Relaxed structures: Fm-3m SrCl2(110) on I-42d CuGaSe2(110)

4 cells of SrCl2(110) on 3 of CuGaSe2(110), with [001] along [1-11]; the film is strained by −1.6% and −2.9% in the plane and +2.3% along its normal. The learned potential PET-MAD placed the film on the substrate, for up to three pairs of terminations. DFT then relaxed up to 6 Å on each side of the interface, with the rest of the substrate held and the rest of the film rigid, and the same atoms of each slab alone.

The interface (64 Cl, 36 Cu, 36 Ga, 72 Se and 32 Sr atoms), relaxed in r2SCAN+rVV10:
240
Lattice="6.7912 0 0 0.2424 19.2926 0 0 0 56" pbc="T T F"
Se 3.39 2.473 6.615
Se 1.207 8.904 6.615
Se 5.816 15.335 6.615
Se 5.645 5.7 6.957
Se 3.462 12.131 6.957
Se 1.279 18.562 6.957
Ga 3.076 0.388 7.535
Ga 0.893 6.819 7.535
Ga 5.502 13.249 7.535
Cu 5.298 3.41 7.561
Cu 3.115 9.841 7.561
Cu 0.932 16.271 7.561
Cu 2.5 3.028 8.757
Cu 0.317 9.459 8.757
Cu 4.925 15.889 8.757
Ga 6.724 0.004 8.954
Se 0.097 2.422 8.97
Se 2.306 5.522 8.965
Ga 4.541 6.434 8.954
Se 4.706 8.853 8.97
Se 6.915 11.953 8.965
Ga 2.358 12.865 8.954
Se 2.523 15.284 8.97
Se 4.732 18.384 8.965
Se 3.437 2.401 10.901
Ga 5.724 3.226 10.925
Se 5.72 5.647 10.945
Cu 1.205 6.423 10.91
Se 1.254 8.832 10.901
Ga 3.541 9.657 10.925
Se 3.537 12.078 10.945
Cu 5.814 12.854 10.91
Se 5.863 15.263 10.901
Ga 1.358 16.087 10.925
Se 1.354 18.509 10.945
Cu 3.631 19.285 10.91
Cu 0 0 12.904
Se 6.813 2.399 12.919
Ga 2.304 3.215 12.904
Se 2.343 5.639 12.888
Cu 4.608 6.431 12.904
Se 4.63 8.83 12.919
Ga 0.121 9.646 12.904
Se 0.16 12.07 12.888
Cu 2.425 12.862 12.904
Se 2.447 15.261 12.919
Ga 4.729 16.077 12.904
Se 4.769 18.501 12.888
Ga 3.396 0 14.882
Se 3.435 2.424 14.897
Cu 5.7 3.215 14.882
Se 5.721 5.615 14.866
Ga 1.213 6.431 14.882
Se 1.252 8.855 14.897
Cu 3.517 9.646 14.882
Se 3.538 12.045 14.866
Ga 5.821 12.862 14.882
Se 5.86 15.286 14.897
Cu 1.334 16.077 14.882
Se 1.355 18.476 14.866
Se 0.039 2.424 16.844
Se 4.647 8.855 16.844
Se 2.465 15.286 16.844
Ga 0 0 16.859
Cu 2.304 3.215 16.859
Se 2.326 5.615 16.875
Ga 4.608 6.431 16.859
Cu 0.121 9.646 16.859
Se 6.934 12.045 16.875
Ga 2.425 12.862 16.859
Cu 4.729 16.077 16.859
Se 4.751 18.476 16.875
Cu 3.396 0 18.837
Se 3.417 2.399 18.822
Ga 5.7 3.215 18.837
Cu 1.213 6.431 18.837
Se 1.234 8.83 18.822
Ga 3.517 9.646 18.837
Cu 5.821 12.862 18.837
Se 5.842 15.261 18.822
Ga 1.334 16.077 18.837
Se 5.739 5.639 18.852
Se 3.556 12.07 18.852
Se 1.373 18.501 18.852
Cu 0 0 20.815
Se 6.813 2.399 20.83
Ga 2.304 3.215 20.815
Se 2.343 5.639 20.8
Cu 4.608 6.431 20.815
Se 4.63 8.83 20.83
Ga 0.121 9.646 20.815
Se 0.16 12.07 20.8
Cu 2.425 12.862 20.815
Se 2.447 15.261 20.83
Ga 4.729 16.077 20.815
Se 4.769 18.501 20.8
Ga 3.396 0 22.793
Se 3.435 2.424 22.808
Cu 5.7 3.215 22.793
Se 5.721 5.615 22.778
Ga 1.213 6.431 22.793
Se 1.252 8.855 22.808
Cu 3.517 9.646 22.793
Se 3.538 12.045 22.778
Ga 5.821 12.862 22.793
Se 5.86 15.286 22.808
Cu 1.334 16.077 22.793
Se 1.355 18.476 22.778
Se 6.806 2.421 24.726
Se 2.464 15.28 24.734
Cu 2.265 3.238 24.751
Se 2.337 5.638 24.807
Ga 4.624 6.465 24.756
Se 4.645 8.877 24.756
Cu 0.144 9.629 24.808
Se 0.163 12.039 24.806
Ga 2.449 12.851 24.781
Cu 4.727 16.07 24.775
Se 4.759 18.468 24.793
Ga 0.251 19.288 24.769
Se 3.385 2.283 26.647
Ga 5.609 3.235 26.679
Se 5.779 5.647 26.723
Se 3.667 12.056 26.731
Se 5.834 15.218 26.72
Ga 1.301 16.059 26.71
Se 1.217 8.776 26.788
Ga 3.476 9.636 26.756
Se 1.402 18.487 26.755
Cu 1.352 6.311 26.937
Cu 6.052 12.811 26.91
Cu 3.736 19.154 26.858
Ga 1.919 3.531 28.018
Cu 1.99 12.929 28.102
Cu 6.376 0.199 28.174
Cu 4.243 6.521 28.271
Ga 4.645 16.167 28.583
Se 6.671 2.489 28.683
Se 4.617 8.836 28.712
Ga 6.863 9.841 28.659
Se 2.412 15.234 28.681
Se 4.662 18.494 28.946
Se 2.272 5.574 29.038
Se 6.84 12.159 29.051
Cl 0.871 9.015 30.61
Cl 5.443 15.316 30.627
Cl 5.304 6.165 31.507
Sr 3.204 13.683 31.507
Cl 1.486 1.697 31.59
Cl 4.936 1.605 31.717
Sr 3.562 8.513 31.698
Sr 3.344 18.713 31.788
Sr 3.33 3.979 31.858
Cl 4.56 11.216 31.866
Cl 1.946 16.189 32
Cl 1.948 6.347 32.332
Cl 1.556 13.369 33.956
Sr 6.53 1.576 34.144
Cl 1.646 9.13 34.093
Cl 4.887 13.859 34.059
Cl 5.072 18.267 34.074
Sr 6.662 6.34 34.197
Sr 6.44 11.195 34.196
Sr 6.874 16.004 34.222
Cl 1.517 3.828 34.29
Cl 4.891 4.008 34.301
Cl 4.978 8.69 34.254
Cl 1.689 18.538 34.281
Cl 1.408 1.576 36.708
Cl 4.849 1.557 36.707
Sr 3.16 3.978 36.708
Cl 1.469 6.399 36.708
Cl 4.91 6.38 36.707
Sr 3.22 8.801 36.708
Cl 1.529 11.223 36.708
Cl 4.97 11.203 36.707
Sr 3.281 13.625 36.708
Cl 1.59 16.046 36.708
Cl 5.031 16.026 36.707
Sr 3.342 18.448 36.708
Sr 6.525 1.567 39.226
Cl 1.484 3.968 39.225
Cl 4.834 3.988 39.226
Sr 6.586 6.39 39.226
Cl 1.544 8.791 39.225
Cl 4.895 8.811 39.226
Sr 6.646 11.213 39.226
Cl 1.605 13.614 39.225
Cl 4.955 13.634 39.226
Sr 6.707 16.036 39.226
Cl 1.666 18.438 39.225
Cl 5.016 18.457 39.226
Cl 1.408 1.576 41.744
Cl 4.849 1.557 41.744
Sr 3.16 3.978 41.744
Cl 1.469 6.399 41.744
Cl 4.91 6.38 41.744
Sr 3.22 8.801 41.744
Cl 1.529 11.223 41.744
Cl 4.97 11.203 41.744
Sr 3.281 13.625 41.744
Cl 1.59 16.046 41.744
Cl 5.031 16.026 41.744
Sr 3.342 18.448 41.744
Sr 6.525 1.567 44.262
Cl 1.484 3.968 44.262
Cl 4.834 3.988 44.263
Sr 6.586 6.39 44.262
Cl 1.544 8.791 44.262
Cl 4.895 8.811 44.263
Sr 6.646 11.213 44.262
Cl 1.605 13.614 44.262
Cl 4.955 13.634 44.263
Sr 6.707 16.036 44.262
Cl 1.666 18.438 44.262
Cl 5.016 18.457 44.263
Cl 1.431 1.576 46.737
Cl 4.829 1.557 46.739
Cl 1.492 6.399 46.737
Cl 4.89 6.38 46.739
Cl 1.553 11.222 46.737
Cl 4.95 11.203 46.739
Cl 1.613 16.045 46.737
Cl 5.011 16.026 46.739
Sr 3.162 3.979 46.888
Sr 3.222 8.802 46.888
Sr 3.283 13.625 46.888
Sr 3.344 18.448 46.888
Sr 6.527 1.568 49.055
Sr 6.587 6.391 49.055
Sr 6.648 11.215 49.055
Sr 6.708 16.038 49.055
Cl 1.447 3.966 49.367
Cl 4.875 3.994 49.374
Cl 1.508 8.789 49.367
Cl 4.936 8.817 49.374
Cl 1.569 13.612 49.367
Cl 4.997 13.64 49.374
Cl 1.629 18.435 49.367
Cl 5.057 18.463 49.374

The strained slab of Fm-3m SrCl2(110) alone (64 Cl and 32 Sr atoms), relaxed in r2SCAN+rVV10:
96
Lattice="6.7912 0 0 0.2424 19.2926 0 0 0 32" pbc="T T F"
Cl 1.475 1.583 7.111
Cl 4.84 1.556 7.116
Cl 1.537 6.407 7.11
Cl 4.9 6.379 7.117
Cl 1.596 11.229 7.109
Cl 4.962 11.201 7.117
Cl 5.021 16.025 7.118
Cl 1.659 16.052 7.11
Sr 3.188 3.981 7.43
Sr 3.249 8.805 7.43
Sr 3.309 13.627 7.43
Sr 3.37 18.451 7.43
Sr 6.554 1.57 9.597
Sr 6.614 6.393 9.597
Sr 6.675 11.215 9.597
Sr 6.735 16.039 9.596
Cl 1.492 3.971 9.747
Cl 4.884 3.989 9.749
Cl 1.552 8.793 9.747
Cl 4.943 8.812 9.749
Cl 1.612 13.617 9.747
Cl 5.004 13.635 9.749
Cl 1.673 18.439 9.747
Cl 5.066 18.459 9.749
Cl 1.433 1.578 12.224
Cl 4.874 1.558 12.223
Sr 3.185 3.98 12.224
Cl 1.494 6.401 12.224
Cl 4.935 6.381 12.223
Sr 3.245 8.803 12.224
Cl 1.555 11.224 12.224
Cl 4.995 11.204 12.223
Sr 3.306 13.626 12.224
Cl 1.615 16.047 12.224
Cl 5.056 16.028 12.223
Sr 3.367 18.449 12.224
Sr 6.55 1.568 14.742
Cl 1.509 3.97 14.742
Cl 4.859 3.99 14.742
Sr 6.611 6.391 14.742
Cl 1.57 8.793 14.742
Cl 4.92 8.813 14.742
Sr 6.671 11.215 14.742
Cl 1.63 13.616 14.742
Cl 4.98 13.636 14.742
Sr 6.732 16.038 14.742
Cl 1.691 18.439 14.742
Cl 5.041 18.459 14.742
Cl 1.433 1.578 17.261
Cl 4.874 1.558 17.26
Sr 3.185 3.98 17.26
Cl 1.494 6.401 17.261
Cl 4.935 6.381 17.26
Sr 3.245 8.803 17.26
Cl 1.555 11.224 17.261
Cl 4.995 11.204 17.26
Sr 3.306 13.626 17.26
Cl 1.615 16.047 17.261
Cl 5.056 16.028 17.26
Sr 3.367 18.449 17.26
Sr 6.55 1.568 19.778
Cl 1.509 3.97 19.778
Cl 4.859 3.99 19.779
Sr 6.611 6.391 19.778
Cl 1.57 8.793 19.778
Cl 4.92 8.813 19.779
Sr 6.671 11.215 19.778
Cl 1.63 13.616 19.778
Cl 4.98 13.636 19.779
Sr 6.732 16.038 19.778
Cl 1.691 18.439 19.778
Cl 5.041 18.459 19.779
Cl 1.457 1.577 22.253
Cl 4.854 1.559 22.255
Cl 1.517 6.401 22.253
Cl 4.915 6.382 22.255
Cl 1.578 11.224 22.253
Cl 4.975 11.205 22.255
Cl 1.638 16.047 22.253
Cl 5.036 16.028 22.255
Sr 3.187 3.981 22.404
Sr 3.247 8.804 22.404
Sr 3.308 13.627 22.404
Sr 3.369 18.45 22.404
Sr 6.552 1.57 24.571
Sr 6.612 6.393 24.571
Sr 6.673 11.216 24.571
Sr 6.734 16.04 24.571
Cl 1.472 3.967 24.883
Cl 4.901 3.995 24.89
Cl 1.533 8.79 24.883
Cl 4.961 8.818 24.89
Cl 1.594 13.614 24.883
Cl 5.022 13.642 24.89
Cl 1.654 18.437 24.883
Cl 5.082 18.465 24.89
